Relaxed structures from a DFT study of interstitial F at the metastable form of the coincidence interface of Al-terminated θ-CuAl2(001) with Ta-terminated WC-type TaN(0001)

They can include metastable forms and reference structures, such as a clean host or a free molecule. Learned potentials proposed many of the starting structures, and made any amorphous part.

A periodic cell (Al62Cu31FN45Ta60), relaxed in r2SCAN with the first 48 atoms held:
199
Lattice="6.0007 6.0007 0 -12.0015 6.0007 0 -0.606 -0.1212 23.9864" pbc="T T T"
Cu -1.66 2.664 0.039
Cu 0.031 4.351 0.043
Al -8.391 5.079 0.221
Al -3.814 6.517 0.208
Al -0.982 6.486 0.233
Al 1.763 6.913 0.218
Al -7.09 9.76 0.18
Al -3.794 3.675 0.252
Al -6.525 7.131 0.318
Al -4.448 9.22 0.32
Al 0.665 2.027 0.424
Al 2.387 4.179 0.419
Al 4.504 6.298 0.414
Al -0.2 8.895 1.339
N -9.244 5.205 20.308
N -4.458 6.418 20.344
N -7.236 7.208 20.335
N -5.248 9.198 20.336
N -0.849 2.811 20.407
N -3.647 3.6 20.357
N -6.449 4.395 20.377
N 1.171 4.793 20.398
N -1.64 5.608 20.356
N -12.043 5.995 20.354
N 3.167 6.791 20.399
N 0.359 7.603 20.383
N -10.034 8.004 20.353
N -2.434 8.411 20.378
N -8.046 10.007 20.364
Ta -4.007 1.992 21.831
Ta -2.058 4.021 21.84
Ta -4.83 4.807 21.794
Ta -7.667 5.622 21.779
Ta -0.032 5.969 21.827
Ta -10.415 6.375 21.762
Ta -2.847 6.792 21.793
Ta -8.406 8.381 21.798
Ta -3.663 9.628 21.781
Ta -6.42 10.367 21.802
Ta -1.217 1.165 21.878
Ta 0.796 3.179 21.876
Ta 2.786 5.175 21.927
Ta -5.641 7.603 21.858
Ta -0.816 8.777 21.917
Cu -6.507 4.689 23.848
Cu -2.725 8.471 23.845
Cu -11.469 5.581 23.948
Cu -9.609 7.434 23.943
Cu -8.183 8.438 1.93
Cu -5.77 10.896 1.928
Cu -2.807 1.995 1.955
Cu -5.281 5.296 2.038
Cu 0.646 5.495 1.971
Cu -2.574 8.069 2.071
Al -1.324 3.989 2.47
Al -9.657 6.329 2.537
Al -0.54 1.181 2.993
Al 1.49 3.199 3.018
Al -7.671 4.402 3.224
Al -6.405 7.231 3.228
Al -4.491 9.203 3.243
Al -4.553 3.154 3.323
Al -3.226 6.012 3.275
Al -7.678 10.36 3.28
Al 2.485 6.163 3.36
Al -0.495 7.241 3.366
Cu -8.528 8.118 4.24
Cu -2.478 2.228 4.319
Cu 0.393 5.139 4.322
Cu -5.486 11.258 4.277
Cu -5.499 5.218 4.401
Cu -2.499 8.242 4.46
Al -3.384 4.274 5.401
Al -10.515 7.236 5.36
Al -6.518 9.193 5.357
Al -0.437 3.104 5.488
Al 4.443 6.205 5.53
Al -4.547 7.296 5.505
Al -6.461 3.181 5.555
Al 2.476 4.211 5.552
Al -7.517 6.099 5.61
Al 1.381 7.182 5.597
Al -3.472 10.307 5.578
Al -1.587 6.208 5.675
Cu -8.469 8.139 6.64
Cu -2.524 2.28 6.706
Cu -5.545 11.36 6.726
Cu 0.402 5.1 6.753
Cu -5.296 5.206 6.777
Cu -2.511 8.318 6.931
Al -5.073 9.049 7.519
Al 1.411 2.763 7.732
Al -7.628 10.214 7.791
Al -5 2.646 7.903
Al 2.482 6.124 7.883
Al -7.264 4.26 7.991
Al -2.906 4.546 7.983
Al -9.428 6.093 7.976
Al -6.626 6.971 8.138
Cu -0.776 3.483 8.29
Al -0.96 6.631 8.309
Al -0.777 0.94 8.441
Al -3.784 6.999 8.495
Cu -2.816 2.24 9.034
Cu -3.314 9.635 9.042
Cu -5.101 4.933 9.133
Cu -8.536 8.254 9.083
Cu -5.517 10.888 9.104
F 1.542 5.281 9.264
Al -7.89 10.086 10.73
Al -0.899 2.805 10.781
Al -3.683 3.625 10.848
Al -6.713 4.371 10.823
Al -1.625 5.592 10.816
Al -7.267 7.15 10.838
Al 0.258 7.621 10.793
Al -10.207 7.965 10.798
Al -5.189 9.154 10.833
Al 1.143 4.784 10.919
Al -9.455 5.282 10.854
Al -4.525 6.425 10.935
Al 3.324 6.754 10.901
Al -2.469 8.281 10.875
Cu -0.114 0.206 10.99
Ta -4.051 1.991 13.107
Ta 0.766 3.205 13.111
Ta -2.037 4.001 13.107
Ta -4.862 4.786 13.136
Ta 2.779 5.2 13.088
Ta -7.66 5.6 13.09
Ta -0.037 6.003 13.114
Ta -10.435 6.414 13.139
Ta -2.843 6.776 13.129
Ta -5.654 7.602 13.106
Ta -8.442 8.417 13.114
Ta -0.847 8.79 13.11
Ta -3.635 9.592 13.147
Ta -6.428 10.407 13.118
Ta -1.232 1.227 13.165
N -0.844 2.823 14.6
N -3.652 3.601 14.577
N -6.461 4.402 14.582
N 1.162 4.808 14.577
N -9.251 5.209 14.585
N -1.64 5.606 14.587
N -12.048 6.012 14.585
N -4.458 6.404 14.586
N 3.155 6.807 14.586
N -7.256 7.213 14.572
N 0.35 7.603 14.586
N -10.05 8.024 14.586
N -2.444 8.396 14.587
N -5.25 9.212 14.582
N -8.042 10.017 14.577
Ta -1.243 1.207 16.035
Ta -4.043 2 16.023
Ta 0.759 3.209 16.029
Ta -2.043 4.003 16.026
Ta -4.845 4.798 16.02
Ta 2.76 5.207 16.025
Ta -7.645 5.602 16.011
Ta -0.039 6.002 16.027
Ta -10.444 6.408 16.019
Ta -2.842 6.798 16.024
Ta -5.644 7.602 16.014
Ta -8.442 8.408 16.014
Ta -0.842 8.798 16.025
Ta -3.643 9.6 16.016
Ta -6.443 10.407 16.017
N -0.843 2.808 17.488
N -3.644 3.601 17.477
N -6.445 4.399 17.471
N 1.16 4.806 17.487
N -9.244 5.204 17.459
N -1.641 5.603 17.479
N -12.05 6.009 17.472
N -4.446 6.403 17.468
N 3.157 6.804 17.488
N -7.245 7.206 17.46
N 0.358 7.603 17.483
N -10.046 8.013 17.47
N -2.44 8.402 17.473
N -5.246 9.204 17.463
N -8.048 10.011 17.471
Ta -1.241 1.203 18.948
Ta -4.04 1.997 18.938
Ta 0.76 3.203 18.946
Ta -2.039 4 18.934
Ta -4.842 4.798 18.921
Ta 2.761 5.202 18.948
Ta -7.638 5.598 18.905
Ta -0.036 6.001 18.938
Ta -10.443 6.404 18.905
Ta -2.838 6.801 18.921
Ta -5.641 7.601 18.913
Ta -8.44 8.404 18.914
Ta -0.838 8.799 18.943
Ta -3.638 9.599 18.907
Ta -6.442 10.402 18.916

A periodic cell (Al62Cu31FN45Ta60), relaxed in r2SCAN with the first 48 atoms held:
199
Lattice="6.0007 6.0007 0 -12.0015 6.0007 0 -0.606 -0.1212 23.9864" pbc="T T T"
Cu -1.66 2.664 0.039
Cu 0.031 4.351 0.043
Al -8.391 5.079 0.221
Al -3.814 6.517 0.208
Al -0.982 6.486 0.233
Al 1.763 6.913 0.218
Al -7.09 9.76 0.18
Al -3.794 3.675 0.252
Al -6.525 7.131 0.318
Al -4.448 9.22 0.32
Al 0.665 2.027 0.424
Al 2.387 4.179 0.419
Al 4.504 6.298 0.414
Al -0.2 8.895 1.339
N -9.244 5.205 20.308
N -4.458 6.418 20.344
N -7.236 7.208 20.335
N -5.248 9.198 20.336
N -0.849 2.811 20.407
N -3.647 3.6 20.357
N -6.449 4.395 20.377
N 1.171 4.793 20.398
N -1.64 5.608 20.356
N -12.043 5.995 20.354
N 3.167 6.791 20.399
N 0.359 7.603 20.383
N -10.034 8.004 20.353
N -2.434 8.411 20.378
N -8.046 10.007 20.364
Ta -4.007 1.992 21.831
Ta -2.058 4.021 21.84
Ta -4.83 4.807 21.794
Ta -7.667 5.622 21.779
Ta -0.032 5.969 21.827
Ta -10.415 6.375 21.762
Ta -2.847 6.792 21.793
Ta -8.406 8.381 21.798
Ta -3.663 9.628 21.781
Ta -6.42 10.367 21.802
Ta -1.217 1.165 21.878
Ta 0.796 3.179 21.876
Ta 2.786 5.175 21.927
Ta -5.641 7.603 21.858
Ta -0.816 8.777 21.917
Cu -6.507 4.689 23.848
Cu -2.725 8.471 23.845
Cu -11.469 5.581 23.948
Cu -9.609 7.434 23.943
Cu -8.342 8.496 1.945
Cu -5.877 10.971 1.945
Cu -2.887 2.018 1.984
Cu -5.44 5.355 2.047
Cu 0.564 5.568 1.976
Cu -2.727 8.054 2.028
Al -1.411 4.017 2.408
Al -9.782 6.369 2.513
Al -0.673 1.234 3.046
Al 1.34 3.271 2.992
Al -7.875 4.369 3.168
Al -4.733 9.172 3.211
Al 4.206 4.351 3.324
Al -3.379 5.951 3.3
Al -6.668 7.244 3.264
Al -4.658 3.223 3.361
Al 2.358 6.191 3.431
Al -0.643 7.305 3.382
Cu 0.201 5.172 4.322
Cu -8.795 8.167 4.278
Cu -5.691 11.25 4.314
Cu -2.676 2.265 4.386
Cu -5.758 5.215 4.367
Cu -2.74 8.223 4.367
Al -7.876 6.152 5.514
Al -10.821 7.256 5.459
Al -4.832 7.274 5.481
Al -6.77 9.16 5.521
Al -3.707 10.299 5.531
Al -0.688 3.159 5.561
Al 2.206 4.209 5.572
Al -1.846 6.176 5.614
Al 4.229 6.204 5.575
Al 1.16 7.293 5.636
Al -0.767 9.206 5.585
Al -3.711 4.271 5.653
Cu -5.867 5.221 6.729
Cu 0.161 5.221 6.743
Cu -8.897 8.145 6.734
Cu -2.825 8.265 6.749
Cu -2.764 2.213 6.786
Cu -5.778 11.291 6.754
Al 3.999 4.297 7.721
Al -4.996 9.135 7.661
Al -3.73 6.044 7.786
Al -6.863 7.261 7.841
Al -4.897 3.207 7.959
Al 2.132 6.19 8.013
Al -0.876 7.284 7.978
Al -1.785 4.137 8.104
Al 1.091 3.279 8.177
Al -0.916 1.152 8.304
Al -7.618 3.938 8.268
Al -10.241 6.589 8.255
F -9.021 5.208 8.951
Cu -5.725 5.422 9.043
Cu -3.317 8.056 9.012
Cu -8.66 8.381 9.145
Cu -6.065 10.784 9.091
Cu -3.029 2.199 9.159
Cu 0.048 5.405 9.152
Al 0.589 7.479 10.636
Al -7.11 7.082 10.72
Al -0.899 2.878 10.755
Al -3.653 3.743 10.844
Al 1.449 4.595 10.831
Al -1.643 5.63 10.84
Al -4.356 6.512 10.772
Al -5.062 9.16 10.751
Al -7.821 10.03 10.763
Al -6.458 4.354 10.936
Al -9.328 5.244 10.91
Al 3.438 6.635 10.857
Al -10.223 7.891 10.87
Cu -11.973 6.124 10.985
Al -2.268 8.443 10.97
Ta -3.975 1.98 13.097
Ta 0.799 3.198 13.112
Ta -1.982 3.99 13.107
Ta -4.793 4.805 13.125
Ta 2.817 5.188 13.108
Ta -7.612 5.606 13.1
Ta 0.028 5.989 13.104
Ta -2.786 6.791 13.124
Ta -5.599 7.605 13.068
Ta -8.395 8.399 13.094
Ta -0.759 8.781 13.121
Ta -3.589 9.6 13.136
Ta -6.382 10.394 13.124
Ta -1.181 1.204 13.151
Ta -10.394 6.401 13.169
N -0.813 2.812 14.597
N -3.611 3.6 14.574
N -6.409 4.404 14.577
N 1.198 4.801 14.583
N -9.213 5.205 14.594
N -1.597 5.606 14.577
N -12.016 6.002 14.594
N -4.413 6.413 14.579
N 3.195 6.799 14.585
N -7.216 7.211 14.562
N 0.406 7.591 14.58
N -10.01 8.017 14.587
N -2.397 8.399 14.583
N -5.21 9.207 14.575
N -8.006 10.003 14.573
Ta -1.215 1.202 16.034
Ta -4.01 1.998 16.021
Ta 0.787 3.204 16.03
Ta -2.012 4.001 16.023
Ta -4.811 4.799 16.016
Ta 2.789 5.2 16.028
Ta -7.611 5.6 16.011
Ta -0.007 5.998 16.022
Ta -10.415 6.403 16.026
Ta -2.809 6.799 16.018
Ta -5.613 7.601 16.005
Ta -8.413 8.402 16.011
Ta -0.807 8.798 16.023
Ta -3.609 9.598 16.017
Ta -6.414 10.4 16.018
N -0.824 2.805 17.487
N -3.622 3.6 17.475
N -6.422 4.398 17.469
N 1.179 4.803 17.487
N -9.221 5.201 17.46
N -1.619 5.602 17.475
N -12.03 6.005 17.473
N -4.424 6.404 17.464
N 3.177 6.802 17.488
N -7.222 7.204 17.457
N 0.38 7.602 17.48
N -10.026 8.01 17.471
N -2.417 8.401 17.471
N -5.224 9.2 17.461
N -8.027 10.006 17.471
Ta -1.23 1.202 18.948
Ta -4.029 1.996 18.937
Ta 0.77 3.201 18.946
Ta -2.028 3.999 18.933
Ta -4.83 4.798 18.919
Ta 2.772 5.2 18.949
Ta -7.626 5.597 18.905
Ta -0.025 6 18.937
Ta -10.431 6.402 18.906
Ta -2.827 6.801 18.919
Ta -5.629 7.6 18.911
Ta -8.429 8.402 18.914
Ta -0.827 8.798 18.942
Ta -3.626 9.597 18.907
Ta -6.431 10.4 18.916

A slab (Al62Cu31FN45Ta60), relaxed in r2SCAN with the first 48 atoms held:
199
Lattice="6.0007 6.0007 0 -12.0015 6.0007 0 0 0 35.87" pbc="T T F"
N 1.967 2.003 13.746
N -9.244 5.205 13.701
N -1.64 5.608 13.749
N 5.959 5.995 13.748
N -4.458 6.418 13.737
N -7.236 7.208 13.728
N -5.248 9.198 13.729
N -0.849 2.811 13.8
N -3.647 3.6 13.75
N 3.955 4.006 13.758
N -6.449 4.395 13.77
N 1.171 4.793 13.791
N 3.167 6.791 13.792
N 0.359 7.603 13.777
N -2.434 8.411 13.771
Ta -2.058 4.021 15.233
Ta -4.83 4.807 15.187
Ta -7.667 5.622 15.172
Ta -0.032 5.969 15.22
Ta -10.415 6.375 15.155
Ta -2.847 6.792 15.186
Ta 1.994 7.993 15.224
Ta -8.406 8.381 15.191
Ta -3.663 9.628 15.174
Ta -6.42 10.367 15.196
Ta -1.217 1.165 15.271
Ta 0.796 3.179 15.269
Ta 2.786 5.175 15.32
Ta -5.641 7.603 15.251
Ta -0.816 8.777 15.311
Cu -6.507 4.689 17.241
Cu -2.725 8.471 17.238
Cu -9.609 7.434 17.337
Cu -5.468 11.582 17.341
Cu -2.266 2.542 17.418
Cu -0.575 4.23 17.422
Al -4.4 3.554 17.631
Al -8.997 4.958 17.6
Al -4.42 6.395 17.588
Al -1.588 6.365 17.612
Al 1.157 6.792 17.597
Al -7.696 9.639 17.56
Al -7.13 7.01 17.697
Al -5.054 9.099 17.7
Al 0.059 1.906 17.804
Al 1.781 4.058 17.799
Al 3.898 6.176 17.794
Al -0.806 8.773 18.719
F 3.141 6.819 5.129
Ta -1.203 1.21 6.51
Ta 0.759 3.203 6.522
Ta -2.035 4.024 6.522
Ta -4.842 4.801 6.511
Ta 2.752 5.165 6.51
Ta -7.643 5.604 6.495
Ta -0.062 5.997 6.523
Ta -10.447 6.408 6.508
Ta -2.844 6.806 6.506
Ta -5.645 7.602 6.5
Ta 1.934 8.029 6.511
Ta -8.447 8.408 6.51
Ta -0.839 8.802 6.512
Ta -3.639 9.607 6.5
Ta -6.427 10.388 6.51
N 1.957 2.005 7.985
N -0.838 2.799 7.984
N -3.65 3.604 7.982
N 3.95 4.003 7.977
N -6.444 4.403 7.98
N 1.163 4.799 7.985
N -9.243 5.204 7.974
N -1.64 5.602 7.989
N 5.959 6.011 7.976
N -4.443 6.406 7.979
N 3.157 6.805 7.959
N -7.244 7.204 7.974
N 0.357 7.611 7.983
N -2.444 8.405 7.98
N -5.247 9.208 7.973
Ta -1.239 1.199 9.412
Ta 0.764 3.198 9.42
Ta -2.037 3.994 9.415
Ta -4.838 4.798 9.408
Ta 2.763 5.201 9.413
Ta -7.637 5.598 9.396
Ta -0.032 5.998 9.417
Ta -10.439 6.401 9.402
Ta -2.836 6.798 9.407
Ta -5.638 7.599 9.398
Ta 1.963 7.999 9.413
Ta -8.439 8.4 9.405
Ta -0.836 8.799 9.412
Ta -3.637 9.599 9.397
Ta -6.442 10.403 9.402
N -9.241 5.201 10.847
N 1.958 2.006 10.862
N -0.841 2.8 10.877
N -3.64 3.598 10.869
N 3.956 4.007 10.863
N -6.441 4.398 10.862
N 1.162 4.802 10.879
N -1.637 5.601 10.867
N 5.954 6.006 10.86
N -4.441 6.403 10.858
N 3.16 6.802 10.875
N -7.241 7.203 10.852
N 0.361 7.602 10.874
N -2.437 8.402 10.861
N -5.243 9.203 10.851
Ta -1.239 1.2 12.337
Ta 0.761 3.2 12.337
Ta -2.037 3.998 12.325
Ta -4.84 4.797 12.312
Ta 2.763 5.2 12.339
Ta -7.637 5.597 12.296
Ta -0.034 6 12.329
Ta -10.441 6.402 12.295
Ta -2.836 6.801 12.311
Ta -5.639 7.6 12.304
Ta 1.962 7.997 12.329
Ta -8.439 8.402 12.306
Ta -0.837 8.799 12.334
Ta -3.636 9.598 12.296
Ta -6.441 10.401 12.306
Cu -3.44 1.9 19.334
Cu -8.818 8.333 19.333
Cu -6.384 10.774 19.311
Cu -5.935 5.184 19.445
Cu 0.03 5.397 19.355
Cu -3.204 7.893 19.445
Al -1.934 3.878 19.852
Al -10.264 6.223 19.894
Al -1.145 1.065 20.355
Al 0.887 3.114 20.382
Al -8.298 4.274 20.606
Al -5.141 9.049 20.622
Al -5.156 3.086 20.741
Al 3.761 4.207 20.725
Al -3.872 5.841 20.713
Al 1.911 6.042 20.727
Al -7.065 7.113 20.651
Al -1.116 7.138 20.757
Cu -3.069 2.148 21.678
Cu -0.178 5.061 21.72
Cu -9.177 8.039 21.674
Cu -6.06 11.156 21.65
Cu -6.133 5.1 21.825
Cu -3.148 8.107 21.817
Al 0.825 1.161 22.881
Al -1.072 3.05 22.894
Al 1.881 4.124 22.932
Al 3.863 6.083 22.91
Al -7.064 9.036 22.898
Al -4.058 10.194 22.935
Al -4.061 4.173 23.006
Al -8.175 6.048 22.999
Al -2.197 6.053 23.03
Al -5.17 7.103 22.986
Al 0.796 7.159 22.969
Al -1.132 9.094 23.009
Cu -3.108 2.088 24.089
Cu -9.139 8.107 24.094
Cu -6.12 11.13 24.066
Cu -0.147 5.112 24.158
Cu -3.162 8.106 24.229
Cu -6.145 5.096 24.279
Al -5.245 9.081 25.146
Al -5.15 3.005 25.19
Al 3.829 4.139 25.187
Al -2.166 4.157 25.231
Al 1.894 6.048 25.237
Al -10.056 6.07 25.245
Al -1.066 1.147 25.271
Al 0.802 3.052 25.267
Al -7.129 7.139 25.305
Al -1.133 7.146 25.321
Al -8.223 4.124 25.441
Al -4.113 6.034 25.419
Cu -6.14 11.017 26.527
Cu -3.201 2.02 26.59
Cu -3.432 8.12 26.636
Cu -9.088 8.17 26.621
Cu -0.094 5.199 26.747
Cu -6.122 4.806 26.778
Al -1.132 3.011 27.512
Al -3.74 4.163 27.456
Al 0.333 7.83 27.503
Al 0.897 1.003 27.586
Al -8.127 6.075 27.592
Al -6.132 8.528 27.594
Cu 4.451 6.593 27.723
Al -4.119 10.374 27.717
Al -2.155 6.327 27.787
Al 1.381 3.578 27.93
Al 3.953 4.193 27.939
Al 2.104 6.079 28.017
Al -1.689 9.322 28.117
Al -4.872 6.337 28.217
Al -3.763 8.318 29.364

A slab (Al62Cu31FN45Ta60), relaxed in r2SCAN with the first 48 atoms held:
199
Lattice="6.0007 6.0007 0 -12.0015 6.0007 0 0 0 35.87" pbc="T T F"
N 1.967 2.003 13.746
N -9.244 5.205 13.701
N -1.64 5.608 13.749
N 5.959 5.995 13.748
N -4.458 6.418 13.737
N -7.236 7.208 13.728
N -5.248 9.198 13.729
N -0.849 2.811 13.8
N -3.647 3.6 13.75
N 3.955 4.006 13.758
N -6.449 4.395 13.77
N 1.171 4.793 13.791
N 3.167 6.791 13.792
N 0.359 7.603 13.777
N -2.434 8.411 13.771
Ta -2.058 4.021 15.233
Ta -4.83 4.807 15.187
Ta -7.667 5.622 15.172
Ta -0.032 5.969 15.22
Ta -10.415 6.375 15.155
Ta -2.847 6.792 15.186
Ta 1.994 7.993 15.224
Ta -8.406 8.381 15.191
Ta -3.663 9.628 15.174
Ta -6.42 10.367 15.196
Ta -1.217 1.165 15.271
Ta 0.796 3.179 15.269
Ta 2.786 5.175 15.32
Ta -5.641 7.603 15.251
Ta -0.816 8.777 15.311
Cu -6.507 4.689 17.241
Cu -2.725 8.471 17.238
Cu -9.609 7.434 17.337
Cu -5.468 11.582 17.341
Cu -2.266 2.542 17.418
Cu -0.575 4.23 17.422
Al -4.4 3.554 17.631
Al -8.997 4.958 17.6
Al -4.42 6.395 17.588
Al -1.588 6.365 17.612
Al 1.157 6.792 17.597
Al -7.696 9.639 17.56
Al -7.13 7.01 17.697
Al -5.054 9.099 17.7
Al 0.059 1.906 17.804
Al 1.781 4.058 17.799
Al 3.898 6.176 17.794
Al -0.806 8.773 18.719
F -6.025 5.987 4.966
Ta -1.246 1.207 6.505
Ta 0.753 3.201 6.514
Ta -2.056 4.015 6.516
Ta -4.854 4.815 6.473
Ta 2.761 5.208 6.514
Ta -7.628 5.612 6.47
Ta -0.033 5.995 6.519
Ta -10.432 6.4 6.505
Ta -2.82 6.805 6.532
Ta -5.651 7.59 6.471
Ta 1.948 8.017 6.518
Ta -8.46 8.422 6.521
Ta -0.843 8.782 6.534
Ta -3.629 9.591 6.509
Ta -6.437 10.395 6.507
N 1.953 2.006 7.985
N -0.845 2.805 7.986
N -3.649 3.609 7.979
N 3.956 4.009 7.986
N -6.442 4.399 7.978
N 1.157 4.805 7.991
N -9.238 5.204 7.96
N -1.64 5.602 7.996
N 5.958 6.005 7.973
N -4.439 6.403 7.978
N 3.157 6.807 7.987
N -7.25 7.211 7.971
N 0.36 7.602 7.997
N -2.441 8.404 7.995
N -5.243 9.199 7.961
Ta -1.238 1.199 9.412
Ta 0.761 3.199 9.416
Ta -2.037 3.997 9.415
Ta -4.838 4.798 9.399
Ta 2.763 5.201 9.418
Ta -7.639 5.599 9.388
Ta -0.034 5.997 9.421
Ta -10.44 6.4 9.398
Ta -2.837 6.798 9.414
Ta -5.638 7.601 9.389
Ta 1.964 7.999 9.417
Ta -8.439 8.401 9.406
Ta -0.835 8.799 9.418
Ta -3.638 9.599 9.397
Ta -6.438 10.401 9.401
N -9.24 5.202 10.845
N -7.24 7.202 10.848
N 1.956 2.006 10.86
N -0.841 2.801 10.878
N -3.642 3.601 10.87
N 3.958 4.007 10.864
N -6.44 4.4 10.86
N 1.162 4.801 10.881
N -1.638 5.6 10.873
N 5.956 6.005 10.859
N -4.443 6.402 10.857
N 3.161 6.802 10.88
N 0.361 7.601 10.878
N -2.438 8.403 10.866
N -5.242 9.201 10.85
Ta -1.239 1.2 12.337
Ta 0.761 3.2 12.337
Ta -2.038 3.998 12.325
Ta -4.84 4.798 12.31
Ta 2.763 5.2 12.34
Ta -7.637 5.598 12.293
Ta -0.034 6 12.331
Ta -10.441 6.402 12.293
Ta -2.837 6.801 12.312
Ta -5.639 7.6 12.301
Ta 1.962 7.997 12.33
Ta -8.439 8.402 12.305
Ta -0.837 8.799 12.335
Ta -3.636 9.598 12.295
Ta -6.44 10.401 12.306
Cu -3.436 1.896 19.334
Cu -8.812 8.329 19.334
Cu -6.38 10.768 19.312
Cu -5.929 5.18 19.445
Cu 0.035 5.393 19.354
Cu -3.199 7.888 19.445
Al -1.925 3.87 19.854
Al -10.26 6.22 19.893
Al -1.139 1.059 20.356
Al 0.893 3.109 20.382
Al -8.294 4.27 20.608
Al -5.135 9.044 20.623
Al -5.151 3.08 20.74
Al 3.767 4.201 20.727
Al -3.865 5.835 20.712
Al 1.918 6.036 20.726
Al -7.059 7.108 20.652
Al -1.109 7.133 20.756
Cu -3.064 2.142 21.678
Cu -0.171 5.056 21.72
Cu -9.171 8.034 21.674
Cu -6.053 11.151 21.651
Cu -6.126 5.095 21.824
Cu -3.142 8.101 21.816
Al 0.832 1.156 22.882
Al -1.065 3.045 22.893
Al 1.887 4.119 22.933
Al 3.87 6.078 22.91
Al -7.056 9.03 22.899
Al -4.051 10.188 22.936
Al -4.054 4.166 23.005
Al -8.168 6.043 22.999
Al -2.19 6.048 23.03
Al -5.163 7.097 22.986
Al 0.803 7.154 22.968
Al -1.126 9.088 23.009
Cu -3.101 2.083 24.089
Cu -9.132 8.102 24.094
Cu -6.113 11.124 24.067
Cu -0.141 5.106 24.158
Cu -3.155 8.1 24.229
Cu -6.138 5.09 24.278
Al -5.238 9.075 25.147
Al -5.142 3 25.191
Al 3.836 4.133 25.187
Al -2.159 4.151 25.231
Al 1.901 6.043 25.237
Al -10.049 6.064 25.245
Al -1.058 1.141 25.271
Al 0.81 3.046 25.267
Al -7.122 7.133 25.306
Al -1.126 7.141 25.321
Al -8.215 4.118 25.44
Al -4.106 6.028 25.419
Cu -6.132 11.011 26.528
Cu -3.193 2.013 26.59
Cu -3.424 8.114 26.636
Cu -9.082 8.164 26.621
Cu -0.086 5.192 26.747
Cu -6.114 4.802 26.777
Al -1.124 3.004 27.513
Al -3.733 4.156 27.456
Al 0.342 7.822 27.502
Al 0.905 0.996 27.586
Al -8.12 6.07 27.591
Al -6.122 8.521 27.596
Cu 4.459 6.586 27.723
Al -4.111 10.367 27.717
Al -2.147 6.32 27.786
Al 1.388 3.572 27.93
Al 3.962 4.186 27.939
Al 2.113 6.071 28.017
Al -1.679 9.315 28.115
Al -4.863 6.33 28.218
Al -3.751 8.311 29.364
